Relaxed point defects in B4C (Cm)

Each is one defect in a periodic cell, named by the atoms that it adds and removes. Nearby atoms may have rearranged, and its site needn't be the most stable one. Unless it was free, the lattice is the bulk crystal's, which may come from another functional.

One interstitial Cu atom (B252C63Cu, charge +1), relaxed in r2SCAN:
316
Lattice="1.4597 0 13.2627 -10.6987 -8.3913 -4.4219 10.6987 -8.3913 4.4219" pbc="T T T"
B -8.292 -9.184 -3.093
B -8.324 -7.44 -3.07
B -5.338 -9.757 -2.143
B -5.377 -7.014 -2.149
B -4.466 -11.189 -1.63
B -8.894 -8.354 -1.623
B -4.501 -5.593 -1.633
B -6.248 -11.188 -1.51
B -6.296 -5.589 -1.519
C -5.24 -8.389 -1.319
B -2.225 -5.599 -0.857
B -2.194 -11.188 -0.84
B -6.585 -8.378 -0.842
C -3.533 -11.188 -0.336
C -7.93 -8.387 -0.347
C -3.557 -5.594 -0.34
B -0.023 -16.755 -0.009
C -2.644 -13.984 -0.027
B -4.373 -8.389 0.002
C -2.643 -8.395 -0.027
B -0.024 -5.621 -0.009
C -2.648 -2.798 -0.029
B 0.863 -15.325 0.518
B 0.873 -12.621 0.521
B -3.5 -12.549 0.524
B -3.502 -9.828 0.525
B 0.875 -9.756 0.52
B -7.878 -9.747 0.523
B 0.862 -7.052 0.519
B -7.88 -7.025 0.523
B -3.504 -6.955 0.522
B -3.51 -4.234 0.522
B 0.837 -4.199 0.496
B 0.836 -1.395 0.497
B -2.002 -14.878 1.34
B -1.994 -13.082 1.343
B 2.384 -12.088 1.342
B -6.367 -10.286 1.341
B 2.384 -10.289 1.341
B -1.994 -9.295 1.344
B -2.001 -7.5 1.34
B -6.37 -6.495 1.34
B 2.407 -4.803 1.328
B -2.004 -3.699 1.341
B -2.003 -1.896 1.341
B -0.583 -15.851 1.428
B -0.571 -12.096 1.429
B -0.571 -10.28 1.43
B -4.946 -9.301 1.431
B -4.948 -7.483 1.432
B -0.584 -6.525 1.428
B 2.375 -6.546 1.352
B -0.593 -4.705 1.429
B -0.593 -0.889 1.429
Cu 2.178 -2.797 1.517
B 0.931 -15.332 2.274
B -3.43 -12.561 2.273
B 0.945 -12.605 2.271
B 5.325 -12.56 2.271
B -7.804 -9.763 2.272
B -3.432 -9.815 2.274
B 0.946 -9.771 2.27
B 5.324 -9.817 2.272
B -7.808 -7.016 2.27
B -3.432 -6.97 2.271
B 0.93 -7.045 2.275
B 5.323 -6.971 2.272
B -3.437 -4.221 2.272
B 0.886 -4.235 2.303
B 5.36 -4.228 2.28
B 0.885 -1.359 2.304
B -2.558 -13.984 2.79
B 1.822 -11.189 2.788
B -2.558 -8.393 2.79
B 6.198 -8.393 2.789
B 1.805 -5.632 2.799
B -2.568 -2.797 2.786
B 0.023 -11.188 2.899
B -4.353 -8.391 2.902
B 4.402 -8.395 2.903
B -0.001 -5.63 2.911
C 1.069 -13.971 3.104
C -3.302 -11.188 3.099
C 5.452 -11.188 3.098
C -7.677 -8.391 3.097
C 1.069 -8.406 3.103
C -3.304 -5.595 3.097
C 5.458 -5.596 3.103
C 1.04 -2.798 3.155
B -0.273 -13.969 3.584
B -4.644 -11.188 3.575
B 4.108 -11.188 3.573
B -9.021 -8.386 3.571
B -0.273 -8.408 3.583
B 8.474 -8.386 3.565
B -4.647 -5.594 3.573
B 4.114 -5.608 3.58
B -0.309 -2.797 3.591
C -1.613 -13.985 4.081
C -5.983 -11.188 4.08
C 2.77 -11.188 4.079
C -1.613 -8.392 4.081
C 7.142 -8.392 4.082
C -5.985 -5.595 4.079
C 2.768 -5.599 4.075
C -1.638 -2.797 4.088
B 1.946 -13.98 4.42
C 3.679 -13.983 4.394
B -2.43 -11.188 4.418
C -0.696 -11.189 4.391
B 6.318 -11.188 4.42
B -6.808 -8.392 4.418
C -5.076 -8.392 4.393
B 1.946 -8.395 4.42
C 3.679 -8.395 4.394
B -2.439 -5.597 4.422
C -0.708 -5.605 4.399
B 6.326 -5.595 4.424
C 3.686 -2.798 4.395
B 1.945 -2.796 4.452
B -1.558 -12.623 4.942
B 2.82 -12.547 4.943
B -5.934 -9.827 4.942
B -1.556 -9.754 4.941
B 2.819 -9.83 4.944
B 7.19 -9.752 4.943
B -5.936 -6.955 4.941
B -1.565 -7.035 4.947
B 2.82 -6.961 4.944
B 7.193 -7.031 4.945
B -1.566 -4.162 4.947
B 2.819 -4.239 4.945
B -0.05 -15.88 5.763
B 4.328 -13.085 5.762
B -0.044 -12.089 5.758
B -0.044 -10.288 5.758
B -4.423 -9.291 5.761
B 4.328 -9.292 5.762
B -4.427 -7.491 5.762
B 4.33 -7.491 5.762
B -0.05 -6.497 5.763
B -0.051 -4.695 5.763
B 4.331 -3.7 5.763
B -0.052 -0.9 5.764
B 1.374 -14.892 5.851
B 1.377 -13.075 5.852
B -2.999 -12.097 5.851
B 5.746 -12.097 5.852
B -2.999 -10.28 5.852
B 5.747 -10.279 5.852
B -7.38 -9.303 5.853
B 1.377 -9.302 5.851
B -7.379 -7.483 5.851
B 1.374 -7.484 5.851
B -3.006 -6.506 5.854
B 5.75 -6.502 5.853
B -3.007 -4.689 5.856
B 5.753 -4.684 5.853
B 1.375 -3.709 5.861
B 1.375 -1.885 5.861
B -1.478 -12.61 6.688
B 2.894 -12.562 6.692
B -5.86 -9.811 6.691
B -1.477 -9.766 6.687
B 2.893 -9.814 6.693
B 7.262 -9.764 6.693
B -5.86 -6.966 6.69
B -1.485 -7.018 6.693
B 2.892 -6.969 6.691
B 7.266 -7.016 6.694
B -1.487 -4.174 6.693
B 2.894 -4.222 6.695
B 3.768 -13.986 7.209
B -0.6 -11.189 7.204
B -4.986 -8.39 7.21
B 3.768 -8.391 7.209
B -0.611 -5.596 7.209
B 3.769 -2.797 7.21
B 1.972 -13.984 7.322
B -2.388 -11.188 7.315
B 6.339 -11.188 7.322
B -6.784 -8.383 7.319
B 1.972 -8.391 7.322
B 10.698 -8.354 7.333
B -2.408 -5.596 7.325
B 6.345 -5.593 7.324
B 1.972 -2.796 7.326
C -1.344 -13.982 7.514
C -5.709 -11.188 7.521
C 3.025 -11.188 7.517
C -1.344 -8.395 7.514
C 7.395 -8.39 7.519
C -5.731 -5.594 7.517
C 3.022 -5.594 7.519
C -1.356 -2.797 7.515
B 1.683 -11.188 7.993
B -2.687 -8.376 7.978
B 6.051 -8.391 7.995
B 1.678 -5.599 7.993
C 0.344 -11.188 8.497
C -4.024 -8.382 8.491
C 4.714 -8.391 8.501
C 0.338 -5.595 8.498
B -0.479 -13.985 8.837
C 1.252 -13.987 8.813
B -4.802 -11.188 8.819
C -3.091 -11.189 8.807
B 3.891 -11.188 8.84
C 5.623 -11.189 8.815
C -7.518 -8.37 8.807
B -0.479 -8.391 8.837
C 1.252 -8.391 8.813
B 8.259 -8.388 8.844
C 9.99 -8.383 8.821
B -4.861 -5.589 8.838
C -3.129 -5.593 8.816
B 3.89 -5.593 8.84
C 5.622 -5.595 8.815
B -0.488 -2.797 8.836
C 1.246 -2.798 8.813
B -3.944 -12.636 9.347
B -3.943 -9.741 9.346
B 0.389 -15.421 9.361
B 4.763 -12.625 9.364
B 0.395 -12.549 9.359
B 0.394 -9.828 9.36
B 4.764 -9.752 9.363
B 9.131 -9.824 9.37
B -3.989 -7.026 9.364
B 0.39 -6.956 9.361
B 4.761 -7.031 9.364
B 9.135 -6.951 9.368
B -3.987 -4.155 9.363
B 0.383 -4.235 9.359
B 4.766 -4.158 9.363
B 0.385 -1.359 9.358
B 1.899 -14.887 10.181
B 1.902 -13.086 10.179
B -2.45 -12.089 10.182
B 6.273 -12.089 10.184
B -2.45 -10.288 10.181
B 6.273 -10.288 10.183
B 1.901 -9.292 10.18
B 1.899 -7.491 10.181
B -2.479 -6.495 10.184
B 6.271 -6.495 10.184
B -2.48 -4.693 10.183
B 6.276 -4.695 10.183
B 1.891 -3.698 10.179
B 1.892 -1.896 10.179
B -1.055 -14.892 10.269
B -1.042 -13.078 10.27
B 3.321 -12.097 10.273
B 3.321 -10.279 10.273
B -5.338 -10.212 10.257
B -1.043 -9.299 10.269
B 7.691 -9.296 10.278
B -1.055 -7.484 10.269
B 7.694 -7.478 10.277
B -5.431 -6.486 10.273
B 3.319 -6.502 10.273
B 3.319 -4.682 10.275
B -1.06 -3.707 10.268
B -1.06 -1.887 10.269
B 0.459 -15.404 11.108
B 0.468 -12.562 11.109
B 4.837 -12.61 11.113
B 0.467 -9.815 11.11
B 4.838 -9.767 11.112
B 9.21 -9.811 11.116
B 0.46 -6.973 11.107
B 4.837 -7.019 11.113
B 9.215 -6.967 11.114
B 0.453 -4.222 11.108
B 4.84 -4.174 11.112
B 0.455 -1.372 11.107
B 1.338 -13.983 11.626
B 5.713 -11.189 11.63
B 1.338 -8.394 11.625
B 10.087 -8.39 11.631
B 5.713 -5.596 11.632
B 1.315 -2.797 11.613
B -0.459 -13.983 11.742
B 3.916 -11.188 11.744
B -0.459 -8.393 11.742
B 8.29 -8.388 11.747
B 3.915 -5.601 11.741
B -0.471 -2.796 11.739
C 0.6 -11.188 11.933
C 4.968 -8.392 11.939
C 0.58 -5.6 11.933
B 3.621 -2.797 12.333
B 3.623 -13.972 12.408
B 7.999 -11.188 12.412
B 3.623 -8.405 12.408
B 8.011 -5.61 12.399
C 2.284 -13.977 12.916
C 6.662 -11.188 12.92
C 2.284 -8.4 12.916
C 11.037 -8.391 12.919
C 6.674 -5.604 12.913
C 2.282 -2.797 12.89
C 3.195 -11.189 13.236
C 7.57 -8.394 13.238
C 3.18 -5.617 13.229
B 1.462 -11.188 13.259
B 5.837 -8.396 13.26
B 6.71 -9.831 13.786
B 6.711 -6.959 13.785
B 8.218 -9.293 14.605
B 8.221 -7.491 14.605
B 5.269 -13.069 14.694
B 5.268 -9.307 14.694
B 5.268 -7.499 14.696
B 5.36 -3.774 14.679
C 11.279 -8.386 16.355

One interstitial Cu atom (B252C63Cu, atomic moments summing to 0.6 μB), relaxed in r2SCAN:
316
Lattice="1.4597 0 13.2627 -10.6987 -8.3913 -4.4219 10.6987 -8.3913 4.4219" pbc="T T T"
B -8.29 -9.192 -3.095
B -8.329 -7.441 -3.065
B -5.315 -9.758 -2.14
B -5.376 -7.015 -2.146
B -4.45 -11.189 -1.625
B -8.892 -8.356 -1.625
B -4.502 -5.594 -1.631
B -6.247 -11.188 -1.51
B -6.297 -5.591 -1.517
C -5.234 -8.388 -1.314
B -2.197 -11.188 -0.853
B -2.227 -5.596 -0.855
B -6.582 -8.388 -0.848
C -3.526 -11.189 -0.325
C -7.927 -8.389 -0.347
C -3.559 -5.594 -0.335
C -2.642 -13.983 -0.021
B -4.372 -8.389 0.009
C -2.642 -8.395 -0.021
B -0.03 -5.614 0
C -2.653 -2.797 -0.029
B 0.864 -15.332 0.52
B 0.873 -12.622 0.524
B -3.499 -12.547 0.532
B -3.501 -9.829 0.532
B 0.873 -9.755 0.523
B -7.877 -9.749 0.525
B -7.877 -7.028 0.524
B -3.504 -6.955 0.527
B 0.863 -7.045 0.521
B -3.514 -4.233 0.525
B 0.806 -4.17 0.505
B 0.809 -1.424 0.505
B -2.001 -14.878 1.346
B -1.994 -13.083 1.35
B 2.383 -12.088 1.344
B -6.367 -10.287 1.346
B 2.382 -10.288 1.344
B -2 -7.5 1.346
B -6.369 -6.496 1.344
B 2.407 -4.793 1.325
B -2.007 -3.7 1.344
B -2.006 -1.896 1.344
B -0.583 -15.847 1.434
B -0.571 -12.097 1.433
B -0.571 -10.28 1.433
B -4.946 -9.301 1.438
B -1.996 -9.295 1.35
B -4.947 -7.484 1.437
B -0.584 -6.531 1.436
B 2.368 -6.545 1.359
B -0.601 -4.709 1.437
B -0.6 -0.887 1.436
Cu 2.221 -2.797 1.525
B 0.926 -15.332 2.276
B -3.431 -12.562 2.28
B 0.946 -12.606 2.273
B 5.324 -12.561 2.274
B -7.802 -9.763 2.276
B -3.432 -9.815 2.28
B 0.946 -9.771 2.273
B 5.322 -9.816 2.275
B -7.806 -7.019 2.274
B -3.432 -6.97 2.276
B 0.924 -7.044 2.279
B 5.323 -6.97 2.276
B -3.441 -4.22 2.275
B 0.881 -4.23 2.306
B 5.382 -4.226 2.285
B 0.882 -1.364 2.307
B -2.558 -13.984 2.795
B 1.822 -11.189 2.791
B -2.559 -8.393 2.795
B 6.197 -8.393 2.792
B 1.806 -5.629 2.796
B -2.571 -2.797 2.789
B 0.023 -11.188 2.901
B -4.354 -8.391 2.91
B 4.402 -8.394 2.906
B 0.001 -5.625 2.917
C 1.071 -13.97 3.106
C -3.304 -11.188 3.106
C 5.45 -11.189 3.101
C -7.676 -8.391 3.103
C 1.071 -8.407 3.107
C -3.306 -5.596 3.102
C 5.465 -5.597 3.109
C 1.042 -2.797 3.162
B -0.272 -13.973 3.579
B -4.646 -11.188 3.587
B 4.107 -11.188 3.576
B -9.019 -8.392 3.582
B -0.273 -8.402 3.577
B 8.472 -8.39 3.567
B -4.648 -5.601 3.579
B 4.115 -5.598 3.573
B -0.304 -2.799 3.603
C -1.61 -13.985 4.085
C -5.986 -11.188 4.085
C 2.769 -11.188 4.083
C -1.611 -8.392 4.084
C 7.139 -8.392 4.087
C -5.986 -5.595 4.083
C 2.771 -5.597 4.075
C -1.64 -2.797 4.088
B 1.947 -13.982 4.422
C 3.68 -13.984 4.397
B -2.429 -11.187 4.423
C -0.693 -11.189 4.394
B 6.314 -11.188 4.424
B -6.809 -8.397 4.428
C -5.076 -8.395 4.401
B 1.947 -8.393 4.422
C 3.68 -8.393 4.397
B 10.67 -8.371 4.421
B -2.439 -5.597 4.425
C -0.708 -5.605 4.402
B 6.327 -5.595 4.431
C 3.692 -2.798 4.398
B 1.945 -2.797 4.456
B -1.557 -12.623 4.946
B 2.82 -12.549 4.946
B -1.555 -9.753 4.944
B 2.819 -9.828 4.947
B 7.187 -9.753 4.947
B -5.934 -6.959 4.944
B -1.565 -7.035 4.95
B 2.822 -6.957 4.945
B -1.568 -4.161 4.949
B 2.821 -4.237 4.948
B -5.937 -9.833 4.959
B 7.193 -7.031 4.951
B -0.05 -15.88 5.766
B 4.327 -13.086 5.765
B -0.041 -12.089 5.76
B -0.041 -10.288 5.76
B -4.43 -9.297 5.774
B 4.327 -9.29 5.766
B -4.428 -7.496 5.767
B 4.33 -7.489 5.766
B -0.051 -6.497 5.766
B -0.052 -4.694 5.765
B 4.332 -3.698 5.769
B -0.052 -0.901 5.766
B 1.375 -14.895 5.853
B 1.378 -13.077 5.854
B -2.998 -12.096 5.857
B 5.743 -12.097 5.856
B -2.998 -10.28 5.857
B 5.744 -10.279 5.857
B -7.383 -9.306 5.863
B 1.378 -9.3 5.853
B -7.377 -7.485 5.854
B 1.375 -7.482 5.854
B -3.007 -6.509 5.858
B 5.751 -6.501 5.859
B -3.007 -4.691 5.859
B 5.754 -4.684 5.861
B 1.375 -3.708 5.864
B 1.376 -1.886 5.865
B -1.475 -12.609 6.691
B 2.894 -12.564 6.694
B -5.868 -9.829 6.713
B -1.474 -9.767 6.689
B 2.894 -9.812 6.695
B 7.259 -9.765 6.696
B -5.862 -6.97 6.693
B -1.485 -7.019 6.697
B 2.894 -6.966 6.695
B 7.266 -7.015 6.699
B -1.489 -4.174 6.694
B 2.895 -4.221 6.7
B 3.768 -13.987 7.212
B -0.595 -11.188 7.204
B -4.99 -8.395 7.214
B 3.768 -8.39 7.213
B -0.611 -5.596 7.211
B 3.768 -2.797 7.217
B 1.972 -13.986 7.324
B -2.381 -11.187 7.322
B 6.337 -11.188 7.325
B -6.789 -8.39 7.321
B 1.972 -8.389 7.325
B 10.699 -8.359 7.338
B -2.41 -5.597 7.327
B 6.345 -5.592 7.332
B 1.97 -2.796 7.331
C -1.343 -13.981 7.518
C -5.743 -11.186 7.547
C 3.027 -11.188 7.519
C -1.343 -8.395 7.518
C 7.393 -8.391 7.523
C -5.732 -5.594 7.521
C 3.023 -5.594 7.526
C -1.361 -2.797 7.512
B 1.685 -11.188 7.995
B -2.688 -8.38 7.982
B 6.051 -8.386 8.001
B 1.68 -5.593 8.004
C 0.348 -11.188 8.5
C -4.023 -8.382 8.496
C 4.713 -8.389 8.505
C 0.337 -5.595 8.499
B -0.479 -13.984 8.842
C 1.253 -13.988 8.816
B -4.778 -11.187 8.807
C -3.072 -11.189 8.811
B 3.891 -11.187 8.843
C 5.622 -11.189 8.818
C -7.524 -8.378 8.811
B -0.479 -8.392 8.842
C 1.253 -8.39 8.816
B 8.26 -8.387 8.847
C 9.991 -8.381 8.824
B -4.864 -5.589 8.842
C -3.132 -5.593 8.819
C 5.622 -5.59 8.824
B -0.496 -2.796 8.836
C 1.24 -2.798 8.814
B 3.891 -5.586 8.851
B 0.389 -15.422 9.365
B -3.94 -12.632 9.353
B 4.763 -12.625 9.367
B 0.399 -12.55 9.363
B 0.398 -9.827 9.364
B 4.765 -9.751 9.366
B 9.13 -9.824 9.372
B -3.938 -9.745 9.352
B -3.991 -7.028 9.366
B 0.391 -6.954 9.364
B 4.763 -7.026 9.368
B 9.135 -6.951 9.371
B -3.99 -4.155 9.366
B 0.379 -4.233 9.361
B 4.763 -4.15 9.381
B 0.38 -1.361 9.36
B 1.9 -14.889 10.184
B 1.905 -13.089 10.183
B -2.432 -12.084 10.192
B 6.273 -12.09 10.186
B -2.43 -10.294 10.191
B 6.274 -10.287 10.186
B 1.905 -9.288 10.183
B 1.901 -7.487 10.184
B -2.48 -6.495 10.186
B 6.271 -6.49 10.189
B -2.484 -4.693 10.182
B 6.271 -4.689 10.197
B 1.888 -3.695 10.184
B 1.889 -1.898 10.184
B -1.054 -14.892 10.273
B -1.036 -13.076 10.276
B 3.322 -12.097 10.275
B 3.323 -10.278 10.276
B -5.318 -10.203 10.268
B -1.036 -9.301 10.277
B 7.691 -9.295 10.28
B -1.053 -7.485 10.273
B 7.692 -7.476 10.28
B -5.435 -6.489 10.276
B 3.32 -6.499 10.276
B 3.317 -4.677 10.286
B -1.071 -3.706 10.264
B -1.07 -1.888 10.264
B 0.458 -15.406 11.112
B 0.474 -12.563 11.112
B 4.837 -12.611 11.116
B 0.474 -9.813 11.112
B 4.839 -9.766 11.115
B 9.209 -9.811 11.117
B 0.459 -6.971 11.111
B 4.835 -7.015 11.116
B 9.214 -6.966 11.118
B 0.443 -4.22 11.105
B 4.832 -4.155 11.136
B 0.443 -1.373 11.104
B 1.34 -13.985 11.628
B 5.713 -11.189 11.632
B 1.34 -8.392 11.628
B 10.087 -8.39 11.634
B 5.709 -5.591 11.637
B 1.298 -2.797 11.609
B -0.456 -13.983 11.747
B 3.916 -11.188 11.746
B -0.456 -8.392 11.746
B 8.289 -8.387 11.749
B 3.911 -5.594 11.745
B -0.483 -2.796 11.729
C 0.604 -11.188 11.932
C 4.966 -8.391 11.943
C 0.575 -5.598 11.936
B 3.622 -13.983 12.412
B 7.999 -11.189 12.419
B 3.622 -8.393 12.413
B 8.011 -5.606 12.405
B 3.647 -2.802 12.639
C 2.284 -13.979 12.92
C 6.66 -11.188 12.924
C 2.284 -8.398 12.92
C 11.036 -8.39 12.921
C 6.676 -5.604 12.918
C 2.199 -2.797 12.889
C 3.195 -11.189 13.239
C 7.567 -8.393 13.241
C 3.173 -5.611 13.233
B 1.46 -11.188 13.261
B 5.835 -8.394 13.264
B 6.706 -9.83 13.789
B 6.709 -6.958 13.788
B 8.214 -9.293 14.604
B 8.22 -7.491 14.608
B 5.267 -13.07 14.698
B 5.266 -9.306 14.697
B 5.265 -7.497 14.7
B 5.379 -3.782 14.689
C 11.274 -8.387 16.358

One interstitial Al atom (AlB96C24, charge +3), loosely relaxed in r2SCAN:
121
Lattice="-4.8624 0 8.8413 -8.7532 -5.5942 -0.0008 8.7532 -5.5942 0.0008" pbc="T T T"
B 0.859 -9.748 0.516
B -3.513 -6.961 0.51
B 0.862 -7.036 0.515
B 5.2 -6.932 0.508
B -3.55 -4.256 0.506
B 0.9 -4.167 0.506
B 5.243 -4.229 0.511
B 0.904 -1.428 0.507
B -2.001 -9.292 1.327
B -2.001 -7.495 1.324
B -6.352 -6.482 1.334
B 2.371 -6.506 1.34
B -6.383 -4.685 1.338
B 2.401 -4.709 1.332
B -2.08 -3.722 1.295
B -2.083 -1.875 1.294
B -0.581 -10.269 1.428
B -4.947 -7.483 1.426
B 3.786 -7.484 1.434
B -0.581 -6.514 1.43
B -0.561 -4.72 1.42
B -4.967 -3.703 1.434
B 3.807 -3.705 1.429
B -0.56 -0.873 1.425
B 0.935 -9.754 2.27
B -7.745 -6.983 2.294
B -3.43 -6.971 2.256
B 0.936 -7.029 2.269
B 5.289 -6.955 2.282
B -3.462 -4.234 2.279
B 1.005 -4.206 2.294
B 5.324 -4.218 2.258
Al -0.571 -2.798 2.348
B -2.548 -8.391 2.773
B -6.927 -5.566 2.797
B 1.826 -5.622 2.795
B -2.608 -2.796 2.831
B -4.331 -8.391 2.893
B -8.736 -5.57 2.914
B 0.018 -5.62 2.914
B -4.384 -2.798 2.918
C 1.063 -8.392 3.095
C -3.309 -5.602 3.085
C 5.445 -5.588 3.088
C 1.123 -2.798 3.155
B -0.277 -8.391 3.584
B -4.648 -5.597 3.568
B 4.104 -5.59 3.569
C -1.619 -8.391 4.074
C -5.985 -5.581 4.079
C 2.767 -5.604 4.078
C -1.516 -2.795 4.127
B -6.681 -8.392 4.371
C -5.014 -8.39 4.397
B 1.935 -8.391 4.414
C -9.475 -5.571 4.384
B -2.456 -5.605 4.411
C -0.723 -5.614 4.383
B 6.298 -5.584 4.412
C -5.09 -2.795 4.402
B 0.091 -2.799 4.401
B -1.577 -9.744 4.939
B -1.574 -7.038 4.937
B 2.81 -6.959 4.946
B -5.919 -6.933 4.931
B 2.835 -4.255 4.932
B -5.941 -4.228 4.945
B -1.608 -4.17 4.945
B -1.604 -1.423 4.945
B -8.85 -6.488 5.709
B -0.099 -4.703 5.706
B -4.432 -9.301 5.761
B -7.395 -7.499 5.789
B -4.432 -7.485 5.76
B 1.365 -7.482 5.843
B -0.055 -6.506 5.752
B -8.809 -4.684 5.751
B -7.388 -3.704 5.844
B -4.439 -3.698 5.77
B 1.359 -3.685 5.792
B -4.439 -1.898 5.769
B -3.014 -10.28 5.854
B -3.013 -6.502 5.856
B -3.03 -4.692 5.854
B -3.029 -0.901 5.855
B -1.49 -9.766 6.688
B -5.877 -6.958 6.687
B -1.488 -7.016 6.686
B 2.875 -6.97 6.693
B -5.877 -4.217 6.691
B -1.511 -4.174 6.69
B 2.876 -4.23 6.687
B -1.51 -1.42 6.689
B -5.021 -8.391 7.207
B -9.368 -5.602 7.2
B -0.613 -5.584 7.198
B -5.001 -2.796 7.214
B -6.819 -8.391 7.306
B -11.165 -5.594 7.318
B -2.411 -5.595 7.318
B -6.801 -2.797 7.311
C -1.376 -8.391 7.512
C -5.748 -5.593 7.513
C 3.007 -5.594 7.513
C -1.36 -2.797 7.499
B -2.728 -8.391 7.973
B -7.092 -5.595 7.984
B 1.662 -5.594 7.985
B -2.704 -2.796 7.973
C -4.068 -8.391 8.491
C -8.431 -5.602 8.489
C 0.322 -5.586 8.49
C -4.04 -2.796 8.506
C -7.525 -8.391 8.795
B -0.511 -8.392 8.828
C -11.881 -5.587 8.81
B -4.863 -5.598 8.822
C -3.128 -5.6 8.809
B 3.89 -5.593 8.823
C -7.549 -2.795 8.785
B -0.502 -2.799 8.83

One interstitial Al atom (AlB96C24, charge +1), loosely relaxed in r2SCAN:
121
Lattice="-4.8624 0 8.8413 -8.7532 -5.5942 -0.0008 8.7532 -5.5942 0.0008" pbc="T T T"
B -4.379 -8.384 0.02
C -2.653 -8.382 0.002
B 0.014 -5.609 0.021
B 5.306 -6.93 0.427
B 0.88 -9.74 0.528
B 0.89 -7.034 0.543
B -3.519 -6.942 0.542
B -3.506 -4.222 0.47
B 0.875 -4.149 0.528
B 0.89 -1.423 0.521
B 5.239 -4.226 0.551
B -1.944 -1.877 1.245
B 3.842 -7.414 1.282
B 2.396 -6.461 1.345
B -6.37 -4.685 1.342
B -1.975 -3.7 1.284
B -0.572 -10.265 1.426
B -2.018 -9.297 1.374
B -1.996 -7.49 1.364
B -6.371 -6.486 1.353
B -0.565 -4.694 1.427
B 2.379 -4.67 1.363
B -4.953 -3.669 1.365
B -0.547 -0.892 1.402
B -4.957 -7.47 1.451
B -0.561 -6.511 1.452
B 3.796 -3.692 1.457
B 5.413 -6.888 2.136
B -3.428 -4.191 2.194
B 0.948 -9.757 2.278
B -3.442 -6.959 2.295
B 0.965 -7.014 2.288
B 0.929 -4.16 2.281
B 5.276 -4.247 2.323
B 0.934 -1.417 2.27
B -2.516 -2.742 2.657
B -4.363 -2.62 2.675
B -2.565 -8.397 2.81
B -6.953 -5.597 2.798
B 1.823 -5.566 2.816
B -4.365 -8.399 2.937
B -8.744 -5.593 2.886
B 0.027 -5.598 2.902
C 1.118 -8.389 3.114
C 5.34 -5.64 3.098
C -3.333 -5.52 3.138
C 1.029 -2.784 3.124
B -4.711 -5.736 3.538
B -0.226 -8.408 3.585
B -0.32 -2.816 3.582
B 3.974 -6.1 3.671
C -1.583 -8.403 4.072
C -6.02 -5.652 4.089
C 2.689 -5.481 4.134
C -1.678 -2.803 4.088
C -4.983 -2.091 4.074
Al -3.613 -3.577 4.327
B -6.836 -8.378 4.446
C -5.089 -8.389 4.417
C -9.47 -5.604 4.368
B -2.41 -5.638 4.449
C -0.689 -5.611 4.397
B 6.265 -5.612 4.393
B -6.64 -2.783 4.361
B -1.571 -9.775 4.918
B 2.81 -4.185 4.942
B -1.558 -1.411 4.948
B -1.533 -7.069 4.952
B -5.949 -6.979 4.972
B 2.684 -6.801 4.96
B -5.859 -4.342 5.02
B -1.521 -4.201 4.983
B -8.792 -4.704 5.713
B -4.382 -1.95 5.706
B -3.013 -10.286 5.841
B -4.431 -9.293 5.77
B -4.433 -7.501 5.785
B -8.797 -6.503 5.763
B -0.028 -6.516 5.768
B -0.02 -4.704 5.777
B -7.315 -3.742 5.793
B -7.385 -7.486 5.882
B 1.394 -7.518 5.856
B -2.981 -6.548 5.874
B 1.38 -3.695 5.876
B -2.995 -0.913 5.878
B -2.958 -4.782 5.989
B -4.47 -3.922 6.002
B -1.479 -9.778 6.659
B -5.869 -6.987 6.721
B -1.462 -7.038 6.695
B -1.45 -4.185 6.732
B 2.897 -4.221 6.698
B -5.838 -1.391 6.679
B -1.476 -1.425 6.696
B -5.912 -4.293 6.772
B -4.986 -8.398 7.229
B -9.358 -5.592 7.192
B -0.573 -5.602 7.215
B -4.979 -2.831 7.219
B -11.15 -5.587 7.32
B -6.76 -2.818 7.303
B -6.787 -8.4 7.354
B -2.356 -5.634 7.38
C -1.348 -8.414 7.478
C 3.062 -5.614 7.506
C -1.352 -2.8 7.53
C -5.755 -5.66 7.592
B -2.69 -8.408 7.975
B -7.092 -5.638 8.042
B 1.722 -5.549 7.964
B -2.695 -2.782 8.017
C -4.018 -8.383 8.507
C -8.443 -5.592 8.499
C 0.385 -5.55 8.472
C -4.038 -2.781 8.509
B -4.84 -11.176 8.829
B -0.467 -8.38 8.769
C -11.868 -5.583 8.816
C -3.122 -5.586 8.837
C -7.485 -2.795 8.755
